Relaxed surfaces of Ba2Gd2O5 (P4mm)

Miller indices refer to the conventional cell with roughly a = 4.5 Å, c = 8.7 Å. A slab's termination, or an adsorbate's site, needn't be the most stable one. Unless it was free, the lattice is the bulk crystal's, which may come from another functional.

A (110) slab (8 Ba, 8 Gd and 20 O atoms), relaxed in r2SCAN with the first 22 atoms held:
36
Lattice="6.2967 0 0 0 8.5911 0 0 0 28.3935" pbc="T T F"
O 1.574 1.821 9.799
O 4.723 1.821 9.799
O 1.574 5.389 9.799
O 4.723 5.389 9.799
Gd 3.148 1.686 11.373
Ba 0 3.937 11.373
Gd 3.148 5.968 11.373
O 3.148 8.124 11.373
Ba 0 8.581 11.373
O 1.574 1.821 12.947
O 4.723 1.821 12.947
O 1.574 5.389 12.947
O 4.723 5.389 12.947
Gd 0 1.686 14.522
Ba 3.148 3.937 14.522
Gd 0 5.968 14.522
O 0 8.124 14.522
Ba 3.148 8.581 14.522
O 1.574 1.821 16.096
O 4.723 1.821 16.096
O 1.574 5.389 16.096
O 4.723 5.389 16.096
O 3.961 1.472 7.153
O 0.341 3.782 7.55
Gd 5.952 1.659 8.022
Ba 2.906 3.53 8.18
O 0.282 8.023 8.264
Gd 0.002 5.78 8.404
Ba 2.914 8.357 8.484
Ba 6.062 8.357 17.413
Gd 3.15 5.78 17.491
O 3.431 8.022 17.632
Ba 6.053 3.53 17.717
Gd 2.803 1.659 17.872
O 3.491 3.781 18.345
O 0.812 1.471 18.74

A (110) slab with H2O added as an adsorbate (8 Ba, 8 Gd, 2 H and 21 O atoms), relaxed in r2SCAN with the first 11 atoms held:
39
Lattice="6.2967 0 0 0 8.5911 0 0 0 28.3935" pbc="T T F"
O 3.961 1.472 7.153
O 0.341 3.782 7.55
Gd 5.952 1.659 8.022
Ba 2.906 3.53 8.18
O 0.282 8.023 8.264
Gd 0.002 5.78 8.404
Ba 2.914 8.357 8.484
O 1.574 1.821 9.799
O 4.723 1.821 9.799
O 1.574 5.389 9.799
O 4.723 5.389 9.799
Ba 0.102 8.556 11.188
Ba 0.018 3.742 11.286
Gd 3.156 1.614 11.43
Gd 3.147 5.884 11.397
O 3.002 8.055 11.394
O 1.452 1.916 12.818
O 1.615 5.214 12.895
O 4.717 5.209 12.895
O 4.631 1.726 13.084
Gd 0.009 5.858 14.363
O 0.013 8.015 14.441
Gd 0.056 1.567 14.506
Ba 3.176 3.779 14.521
Ba 3.303 8.354 14.641
O 1.828 1.66 15.921
O 1.517 5.35 15.994
O 4.756 5.577 16.036
O 4.892 1.745 16.233
Ba 6.159 7.992 17.334
Gd 3.018 5.762 17.509
O 3.551 7.987 17.534
Ba 6.146 3.759 17.631
Gd 3.085 1.627 17.657
O 3.603 3.738 18.195
O 0.956 1.438 18.803
O 0.964 6.01 18.82
H 0.973 1.393 19.763
H 1.049 6.109 19.771

A (110) slab with NH3 added as an adsorbate (8 Ba, 8 Gd, 3 H, 1 N and 20 O atoms), relaxed in r2SCAN with the first 11 atoms held:
40
Lattice="6.2967 0 0 0 8.5911 0 0 0 28.3935" pbc="T T F"
O 3.961 1.472 7.153
O 0.341 3.782 7.55
Gd 5.952 1.659 8.022
Ba 2.906 3.53 8.18
O 0.282 8.023 8.264
Gd 0.002 5.78 8.404
Ba 2.914 8.357 8.484
O 1.574 1.821 9.799
O 4.723 1.821 9.799
O 1.574 5.389 9.799
O 4.723 5.389 9.799
Ba 0.102 8.531 11.158
Ba 0.004 3.743 11.295
O 3.039 8.041 11.341
Gd 3.153 1.596 11.421
Gd 3.147 5.877 11.414
O 1.416 1.849 12.782
O 1.591 5.233 12.942
O 4.717 5.206 12.894
O 4.583 1.829 13.101
Gd 6.262 5.865 14.395
Gd 0.03 1.569 14.482
Ba 3.124 3.72 14.503
O 6.226 8.022 14.483
Ba 3.248 8.456 14.739
O 1.795 1.715 15.888
O 4.633 5.468 15.959
O 1.343 5.322 16.161
O 4.878 1.711 16.259
Gd 3.071 5.732 17.379
Ba 6.069 8.265 17.39
O 3.355 7.957 17.49
Ba 6.061 3.547 17.629
Gd 2.884 1.617 17.877
O 3.505 3.796 18.298
O 0.878 1.456 18.712
H 5.67 1.44 19.688
N 4.644 1.418 19.91
H 4.377 2.339 20.252
H 4.489 0.764 20.67

A (110) slab with NH3 added as an adsorbate (8 Ba, 8 Gd, 3 H, 1 N and 20 O atoms), relaxed in r2SCAN with the first 11 atoms held:
40
Lattice="6.2967 0 0 0 8.5911 0 0 0 28.3935" pbc="T T F"
O 3.961 1.472 7.153
O 0.341 3.782 7.55
Gd 5.952 1.659 8.022
Ba 2.906 3.53 8.18
O 0.282 8.023 8.264
Gd 0.002 5.78 8.404
Ba 2.914 8.357 8.484
O 1.574 1.821 9.799
O 4.723 1.821 9.799
O 1.574 5.389 9.799
O 4.723 5.389 9.799
Ba 0.097 8.54 11.178
Ba 0.008 3.745 11.291
Gd 3.152 1.607 11.422
Gd 3.147 5.881 11.407
O 3.04 8.049 11.373
O 1.409 1.87 12.771
O 1.599 5.233 12.931
O 4.718 5.206 12.892
O 4.59 1.794 13.108
Gd 6.271 5.862 14.396
O 6.22 8.016 14.437
Gd 0.048 1.56 14.492
Ba 3.141 3.743 14.494
Ba 3.32 8.402 14.666
O 1.875 1.655 15.826
O 4.636 5.503 15.967
O 1.391 5.325 16.121
O 4.911 1.686 16.269
Gd 3.059 5.743 17.413
Ba 6.118 8.234 17.441
O 3.413 7.958 17.62
Ba 6.077 3.574 17.67
Gd 2.889 1.609 17.768
O 3.534 3.753 18.315
O 0.894 1.493 18.61
H 2.322 4.518 19.65
N 1.616 5.253 19.847
H 2.061 5.97 20.412
H 0.915 4.836 20.451

A (110) slab with NH3 added as an adsorbate (8 Ba, 8 Gd, 3 H, 1 N and 20 O atoms), relaxed in r2SCAN with the first 11 atoms held:
40
Lattice="6.2967 0 0 0 8.5911 0 0 0 28.3935" pbc="T T F"
O 3.961 1.472 7.153
O 0.341 3.782 7.55
Gd 5.952 1.659 8.022
Ba 2.906 3.53 8.18
O 0.282 8.023 8.264
Gd 0.002 5.78 8.404
Ba 2.914 8.357 8.484
O 1.574 1.821 9.799
O 4.723 1.821 9.799
O 1.574 5.389 9.799
O 4.723 5.389 9.799
Ba 0.13 8.498 11.167
Ba 0.001 3.733 11.307
Gd 3.162 1.61 11.416
Gd 3.144 5.887 11.406
O 2.979 8.054 11.367
O 1.552 2.05 12.892
O 1.606 5.24 12.915
O 4.712 5.255 12.904
O 4.692 1.932 12.982
O 0.322 8.053 14.153
Gd 6.286 5.933 14.327
Gd 0.018 1.56 14.43
Ba 3.075 3.711 14.468
Ba 3.094 8.353 14.721
O 4.624 6.013 15.943
O 1.558 1.922 16.031
O 1.334 5.252 16.063
O 4.76 1.543 16.166
Gd 3.012 5.806 17.307
O 2.545 7.971 17.265
Ba 6.233 8.238 17.391
Ba 6.127 3.557 17.494
Gd 3.041 1.641 17.777
O 3.634 3.81 18.049
O 1.002 1.698 18.926
N 4.482 0.385 19.345
H 3.779 8.336 19.715
H 0.859 1.514 19.857
H 4.871 0.823 20.179

A (110) slab with NH3 added as an adsorbate (8 Ba, 8 Gd, 3 H, 1 N and 20 O atoms), relaxed in r2SCAN with the first 11 atoms held:
40
Lattice="6.2967 0 0 0 8.5911 0 0 0 28.3935" pbc="T T F"
O 3.961 1.472 7.153
O 0.341 3.782 7.55
Gd 5.952 1.659 8.022
Ba 2.906 3.53 8.18
O 0.282 8.023 8.264
Gd 0.002 5.78 8.404
Ba 2.914 8.357 8.484
O 1.574 1.821 9.799
O 4.723 1.821 9.799
O 1.574 5.389 9.799
O 4.723 5.389 9.799
Ba 0.129 8.5 11.168
Ba 0.004 3.73 11.3
Gd 3.162 1.61 11.416
Gd 3.145 5.884 11.404
O 2.987 8.053 11.379
O 1.547 2.059 12.885
O 1.613 5.241 12.922
O 4.717 5.236 12.893
O 4.681 1.917 12.997
O 0.333 8.049 14.139
Gd 6.282 5.93 14.316
Gd 0.028 1.554 14.428
Ba 3.08 3.708 14.471
Ba 3.118 8.339 14.699
O 4.567 6.076 15.883
O 1.564 1.922 16.027
O 1.288 5.263 16.086
O 4.773 1.526 16.171
Gd 3.003 5.814 17.288
O 2.53 7.973 17.275
Ba 6.245 8.216 17.379
Ba 6.141 3.531 17.503
Gd 3.055 1.627 17.767
O 3.635 3.811 18.006
O 1.016 1.701 18.935
N 4.491 0.374 19.347
H 3.79 8.347 19.758
H 0.933 1.529 19.875
H 4.944 0.806 20.15

A (110) slab (8 Ba, 8 Gd and 20 O atoms), relaxed in r2SCAN with the first 11 atoms held:
36
Lattice="6.2967 0 0 0 8.5911 0 0 0 28.3935" pbc="T T F"
O 3.961 1.472 7.153
O 0.341 3.782 7.55
Gd 5.952 1.659 8.022
Ba 2.906 3.53 8.18
O 0.282 8.023 8.264
Gd 0.002 5.78 8.404
Ba 2.914 8.357 8.484
O 1.574 1.821 9.799
O 4.723 1.821 9.799
O 1.574 5.389 9.799
O 4.723 5.389 9.799
Ba 0.093 8.532 11.187
Ba 0.004 3.74 11.291
Gd 3.15 1.61 11.418
Gd 3.147 5.876 11.412
O 3.05 8.046 11.402
O 1.413 1.899 12.764
O 4.715 5.189 12.885
O 1.601 5.244 12.953
O 4.584 1.85 13.095
O 6.186 8.027 14.324
Gd 6.255 5.875 14.383
Gd 0.038 1.566 14.468
Ba 3.134 3.733 14.505
Ba 3.309 8.383 14.637
O 1.865 1.628 15.798
O 4.556 5.606 15.905
O 4.906 1.697 16.24
O 1.292 5.417 16.21
Gd 3.056 5.768 17.399
Ba 6.07 8.231 17.402
O 3.418 7.979 17.645
Ba 6.034 3.541 17.693
Gd 2.846 1.609 17.757
O 3.484 3.761 18.188
O 0.841 1.48 18.567

A (110) slab (8 Ba, 8 Gd and 20 O atoms), relaxed in r2SCAN with the first 14 atoms held:
36
Lattice="6.2967 0 0 0 8.5911 0 0 0 28.3935" pbc="T T F"
Gd 3.148 1.686 12.623
Ba 0 3.937 12.623
Gd 3.148 5.968 12.623
O 3.148 8.124 12.623
Ba 0 8.581 12.623
O 1.574 1.821 14.197
O 4.723 1.821 14.197
O 1.574 5.389 14.197
O 4.723 5.389 14.197
Gd 0 1.686 15.771
Ba 3.148 3.937 15.771
Gd 0 5.968 15.771
O 0 8.124 15.771
Ba 3.148 8.581 15.771
O 3.981 1.564 8.543
O 0.339 3.859 8.844
Gd 5.987 1.724 9.362
Ba 2.898 3.635 9.394
O 0.259 8.079 9.475
Gd 6.252 5.856 9.668
Ba 2.889 8.351 9.714
O 1.719 1.84 10.887
O 4.559 5.452 10.934
O 1.509 5.595 11.11
O 4.98 1.845 11.3
O 1.83 1.846 17.095
O 4.656 5.595 17.284
O 4.866 1.84 17.506
O 1.41 5.453 17.46
Gd 3.104 5.857 18.726
Ba 6.038 8.352 18.679
O 3.408 8.08 18.919
Gd 2.839 1.724 19.031
Ba 6.047 3.635 18.998
O 3.488 3.86 19.55
O 0.833 1.565 19.851

A (110) slab with OH added as an adsorbate (8 Ba, 8 Gd, 1 H and 21 O atoms, net moment 1 μB), relaxed in r2SCAN with the first 20 atoms held:
38
Lattice="6.2967 0 0 0 8.5911 0 0 0 28.3935" pbc="T T F"
O 3.981 1.564 7.293
O 0.339 3.859 7.594
Gd 5.987 1.724 8.112
Ba 2.898 3.635 8.144
O 0.259 8.079 8.225
Gd 6.252 5.856 8.418
Ba 2.889 8.351 8.464
O 1.719 1.84 9.637
O 4.559 5.452 9.684
O 1.509 5.595 9.86
O 4.98 1.845 10.05
Gd 3.148 1.686 11.373
Ba 0 3.937 11.373
Gd 3.148 5.968 11.373
O 3.148 8.124 11.373
Ba 0 8.581 11.373
O 1.574 1.821 12.947
O 4.723 1.821 12.947
O 1.574 5.389 12.947
O 4.723 5.389 12.947
Gd 6.286 6.033 14.437
Gd 6.281 1.743 14.52
O 6.219 8.189 14.517
Ba 3.165 3.961 14.58
Ba 3.245 8.584 14.63
O 1.522 5.549 16.036
O 1.61 1.929 16.124
O 4.659 1.961 16.07
O 4.738 5.69 16.066
Ba 6.141 8.119 17.359
O 3.539 8.159 17.541
Gd 3.015 5.935 17.562
Gd 3.074 1.808 17.726
Ba 6.141 3.934 17.656
O 3.597 3.908 18.256
O 0.9 1.623 18.518
O 0.95 6.166 18.842
H 1.013 6.252 19.798

A (110) slab with OH added as an adsorbate (8 Ba, 8 Gd, 1 H and 21 O atoms, net moment 1 μB), relaxed in r2SCAN with the first 20 atoms held:
38
Lattice="6.2967 0 0 0 8.5911 0 0 0 28.3935" pbc="T T F"
O 3.981 1.564 7.293
O 0.339 3.859 7.594
Gd 5.987 1.724 8.112
Ba 2.898 3.635 8.144
O 0.259 8.079 8.225
Gd 6.252 5.856 8.418
Ba 2.889 8.351 8.464
O 1.719 1.84 9.637
O 4.559 5.452 9.684
O 1.509 5.595 9.86
O 4.98 1.845 10.05
Gd 3.148 1.686 11.373
Ba 0 3.937 11.373
Gd 3.148 5.968 11.373
O 3.148 8.124 11.373
Ba 0 8.581 11.373
O 1.574 1.821 12.947
O 4.723 1.821 12.947
O 1.574 5.389 12.947
O 4.723 5.389 12.947
Gd 6.286 6.015 14.435
Gd 6.265 1.701 14.498
Ba 3.106 3.84 14.547
O 0.126 8.159 14.459
Ba 3.1 8.52 14.656
O 4.647 5.744 15.995
O 4.675 1.804 16.117
O 1.386 5.34 16.111
O 1.492 2.031 16.155
O 2.687 8.071 17.165
Gd 3.046 5.888 17.385
Ba 0.014 8.351 17.371
Ba 6.09 3.745 17.581
Gd 3.135 1.707 17.868
O 3.576 3.912 18.217
O 0.989 1.75 18.571
O 4.611 0.564 19.206
H 5.099 0.965 19.93

A (110) slab with OH added as an adsorbate (8 Ba, 8 Gd, 1 H and 21 O atoms, net moment 1 μB), relaxed in r2SCAN with the first 20 atoms held:
38
Lattice="6.2967 0 0 0 8.5911 0 0 0 28.3935" pbc="T T F"
O 3.981 1.564 7.293
O 0.339 3.859 7.594
Gd 5.987 1.724 8.112
Ba 2.898 3.635 8.144
O 0.259 8.079 8.225
Gd 6.252 5.856 8.418
Ba 2.889 8.351 8.464
O 1.719 1.84 9.637
O 4.559 5.452 9.684
O 1.509 5.595 9.86
O 4.98 1.845 10.05
Gd 3.148 1.686 11.373
Ba 0 3.937 11.373
Gd 3.148 5.968 11.373
O 3.148 8.124 11.373
Ba 0 8.581 11.373
O 1.574 1.821 12.947
O 4.723 1.821 12.947
O 1.574 5.389 12.947
O 4.723 5.389 12.947
O 6.206 8.127 14.377
Ba 3.162 8.428 14.425
Gd 0.002 1.671 14.501
Gd 0.017 5.987 14.453
Ba 3.225 3.871 14.628
O 4.797 2.199 16.072
O 1.66 5.835 16.053
O 1.595 1.678 16.185
O 4.971 5.393 16.199
O 3.886 8.1 16.81
Ba 0.182 8.2 17.28
Gd 3.24 5.971 17.487
Ba 0.224 3.676 17.564
Gd 3.367 1.626 17.677
O 2.808 3.819 18.095
O 2.465 8.012 18.525
O 5.453 1.556 18.878
H 5.484 1.431 19.83

A (110) slab (8 Ba, 8 Gd and 20 O atoms), relaxed in r2SCAN with the first 20 atoms held:
36
Lattice="6.2967 0 0 0 8.5911 0 0 0 28.3935" pbc="T T F"
O 3.981 1.564 7.293
O 0.339 3.859 7.594
Gd 5.987 1.724 8.112
Ba 2.898 3.635 8.144
O 0.259 8.079 8.225
Gd 6.252 5.856 8.418
Ba 2.889 8.351 8.464
O 1.719 1.84 9.637
O 4.559 5.452 9.684
O 1.509 5.595 9.86
O 4.98 1.845 10.05
Gd 3.148 1.686 11.373
Ba 0 3.937 11.373
Gd 3.148 5.968 11.373
O 3.148 8.124 11.373
Ba 0 8.581 11.373
O 1.574 1.821 12.947
O 4.723 1.821 12.947
O 1.574 5.389 12.947
O 4.723 5.389 12.947
Gd 0.008 1.712 14.526
Ba 3.129 3.871 14.53
Gd 6.273 6.008 14.468
O 6.273 8.158 14.524
Ba 3.192 0.029 14.624
O 1.803 1.883 15.883
O 4.631 5.61 16.004
O 4.831 1.848 16.24
O 1.368 5.456 16.191
Gd 3.072 5.867 17.436
Ba 6.02 8.366 17.427
O 3.366 8.101 17.621
Ba 6.022 3.661 17.719
Gd 2.806 1.747 17.821
O 3.465 3.882 18.289
O 0.8 1.581 18.613

A (101) slab (12 Ba, 12 Gd and 30 O atoms), relaxed in r2SCAN with the first 20 atoms held:
54
Lattice="8.9049 0 0 4.4525 9.6764 0 0 0 27.6593" pbc="T T F"
Ba 4.452 7.619 11.853
Ba 8.905 7.619 11.853
O 4.452 3.76 12.361
O 8.905 3.76 12.361
Gd 2.226 4.275 12.627
Gd 6.679 4.275 12.627
O 6.679 9.245 12.696
O 11.131 9.245 12.696
O 6.679 6.188 13.619
O 11.131 6.188 13.619
Ba 4.452 1.446 13.669
Ba 8.905 1.446 13.669
O 2.226 2.736 14.337
O 6.679 2.736 14.337
Gd 6.679 8.1 14.61
Gd 11.131 8.1 14.61
O 4.452 8.22 14.672
O 8.905 8.22 14.672
Ba 4.452 5.57 15.806
Ba 8.905 5.57 15.806
Ba 8.903 0.116 8.051
O 4.453 5.863 8.404
O 8.905 5.794 8.534
O 1.781 1.568 8.784
O 7.123 1.571 8.786
Gd 6.683 6.158 8.86
Gd 11.128 6.159 8.86
Ba 4.453 3.321 9.657
Ba 8.905 3.372 9.685
O 6.631 7.964 9.991
O 11.182 7.964 9.991
O 2.295 4.687 10.415
O 6.61 4.687 10.415
Gd 2.275 0.379 10.57
Gd 6.63 0.38 10.571
O 8.905 0.487 10.953
O 4.453 0.857 11.021
O 2.241 0.134 16.349
O 6.664 0.134 16.349
Gd 2.183 2.314 16.466
Gd 6.722 2.314 16.466
O 8.905 2.075 16.676
O 6.621 6.804 16.668
O 11.19 6.806 16.669
O 4.452 2.066 17.171
Ba 4.452 9.11 17.193
Ba 8.905 9.04 17.254
O 2.368 4.097 17.986
O 6.536 4.096 17.988
Gd 6.729 6.099 18.636
Gd 11.081 6.1 18.636
O 8.905 6.664 18.805
O 4.452 6.16 19.067
Ba 4.452 3.41 19.171

A (101) slab (12 Ba, 12 Gd and 30 O atoms), relaxed in r2SCAN with the first 18 atoms held:
54
Lattice="8.9049 0 0 4.4525 9.6764 0 0 0 26.5253" pbc="T T F"
Ba 4.452 5.57 11.853
Ba 8.905 5.57 11.853
O 4.452 1.711 12.361
O 8.905 1.711 12.361
Gd 2.226 2.226 12.627
Gd 6.679 2.226 12.627
O 6.679 7.196 12.696
O 11.131 7.196 12.696
O 2.226 4.139 13.619
O 6.679 4.139 13.619
Ba 4.452 9.074 13.669
Ba 8.905 9.074 13.669
O 2.226 0.687 14.337
O 6.679 0.687 14.337
Gd 6.679 6.051 14.61
Gd 11.131 6.051 14.61
O 4.452 6.171 14.672
O 8.905 6.171 14.672
Ba 4.452 7.355 8.109
Ba 8.906 7.355 8.109
O 4.452 4.413 8.266
O 8.905 4.413 8.266
O 6.679 8.584 8.437
O 11.131 8.585 8.437
Gd 2.226 4.219 8.802
Gd 6.679 4.219 8.802
Ba 4.453 1.27 9.791
Ba 8.905 1.27 9.791
O 6.679 5.96 9.992
O 11.131 5.961 9.991
O 2.226 2.552 10.166
O 6.679 2.551 10.165
O 4.453 8.39 10.593
O 8.905 8.39 10.593
Gd 6.679 8.041 10.692
Gd 11.131 8.041 10.692
Ba 4.452 3.066 16.052
Ba 8.905 3.066 16.052
O 4.452 0.298 16.174
O 8.905 0.298 16.174
O 6.679 7.685 16.336
O 11.131 7.686 16.334
Gd 2.226 0.201 16.481
Gd 6.679 0.202 16.481
O 6.679 4.847 16.647
O 11.131 4.847 16.647
Ba 4.453 6.744 17.246
Ba 8.905 6.744 17.246
O 2.226 2.164 17.558
O 6.679 2.163 17.559
Gd 2.226 3.986 18.586
Gd 6.679 3.986 18.585
O 4.452 4.497 18.732
O 8.905 4.497 18.732

A (102) slab (16 Ba, 16 Gd and 40 O atoms), relaxed in r2SCAN with the first 30 atoms held:
72
Lattice="8.9049 0 0 0 12.3736 0 0 0 28.267" pbc="T T F"
O 0 8.104 12.115
O 4.452 8.104 12.115
Gd 2.226 2.329 12.541
Gd 6.679 2.329 12.541
Gd 2.226 8.507 12.532
Gd 6.679 8.507 12.532
O 0 2.423 12.638
O 4.452 2.423 12.638
Ba 0 5.494 12.615
Ba 4.452 5.494 12.615
Ba 0 11.923 12.866
Ba 4.452 11.923 12.866
O 2.226 6.502 13.66
O 6.679 6.502 13.66
O 2.226 10.003 14.083
O 6.679 10.003 14.083
O 2.226 0.821 14.184
O 6.679 0.821 14.184
O 0 4.9 15.206
O 4.452 4.9 15.206
Gd 2.226 5.302 15.623
Gd 6.679 5.302 15.623
Gd 2.226 11.498 15.632
Gd 6.679 11.498 15.632
Ba 0 2.289 15.707
Ba 4.452 2.289 15.707
O 0 11.592 15.73
O 4.452 11.592 15.73
Ba 0 8.719 15.958
Ba 4.452 8.719 15.958
O 2.226 2.951 8.689
O 6.679 2.951 8.689
O 0 11.683 9.124
O 4.452 11.683 9.124
O 0 5.76 9.339
O 4.452 5.76 9.339
Gd 2.226 4.933 9.365
Gd 6.679 4.933 9.365
Ba 0 2.074 9.601
Ba 4.452 2.074 9.601
Ba 0 8.355 9.614
Ba 4.452 8.355 9.614
Gd 2.226 11.495 9.558
Gd 6.679 11.495 9.558
O 2.226 9.457 10.316
O 6.679 9.457 10.316
O 2.226 0.528 11.153
O 6.679 0.528 11.153
O 2.226 4.282 11.348
O 6.679 4.282 11.348
O 2.226 3.332 16.74
O 6.679 3.332 16.74
O 2.226 7.038 16.846
O 6.679 7.038 16.846
O 2.226 9.921 17.268
O 6.679 9.921 17.268
O 2.226 0.395 17.796
O 6.679 0.395 17.796
Ba 0 11.306 18.387
Ba 4.452 11.306 18.387
Gd 2.226 2.311 18.634
Gd 6.679 2.311 18.634
Gd 2.226 8.102 18.76
Gd 6.679 8.102 18.76
O 0 8.62 18.799
O 4.452 8.62 18.799
Ba 0 5.304 18.924
Ba 4.452 5.304 18.924
O 0 2.61 18.996
O 4.452 2.61 18.996
O 2.226 6.078 19.657
O 6.679 6.078 19.657

A (100) slab (12 Ba, 12 Gd and 30 O atoms), relaxed in r2SCAN with the first 18 atoms held:
54
Lattice="8.5911 0 0 0 8.9049 0 0 0 26.9312" pbc="T T F"
Ba 3.937 0 12.352
Ba 8.581 0 12.352
O 1.821 2.226 12.352
O 5.389 2.226 12.352
Ba 3.937 4.452 12.352
Ba 8.581 4.452 12.352
O 1.821 6.679 12.352
O 5.389 6.679 12.352
O 1.821 0 14.579
O 5.389 0 14.579
Gd 1.686 2.226 14.579
Gd 5.968 2.226 14.579
O 8.124 2.226 14.579
O 1.821 4.452 14.579
O 5.389 4.452 14.579
Gd 1.686 6.679 14.579
Gd 5.968 6.679 14.579
O 8.124 6.679 14.579
O 1.182 2.226 7.88
O 1.182 6.679 7.88
Ba 4.084 0 8
Ba 4.084 4.452 8
Ba 8.545 0 8.094
O 5.231 2.226 8.133
Ba 8.545 4.452 8.094
O 5.231 6.679 8.133
O 2.102 0 9.946
O 2.102 4.452 9.946
Gd 1.76 2.226 10.063
Gd 1.76 6.679 10.063
O 5.551 0 10.161
Gd 6.052 2.226 10.218
O 5.551 4.452 10.161
Gd 6.052 6.679 10.218
O 8.222 2.226 10.414
O 8.222 6.679 10.414
Ba 8.38 0 16.746
Ba 8.38 4.452 16.746
Ba 3.852 0 16.844
O 2.132 2.226 16.819
O 5.413 2.226 16.771
Ba 3.852 4.452 16.844
O 2.132 6.679 16.819
O 5.413 6.679 16.771
O 8.132 2.226 18.269
O 8.132 6.679 18.269
Gd 6.062 2.226 18.788
Gd 6.062 6.679 18.788
O 1.855 0 18.891
O 5.63 0 18.938
Gd 1.585 2.226 18.873
O 1.855 4.452 18.891
O 5.63 4.452 18.938
Gd 1.585 6.679 18.873
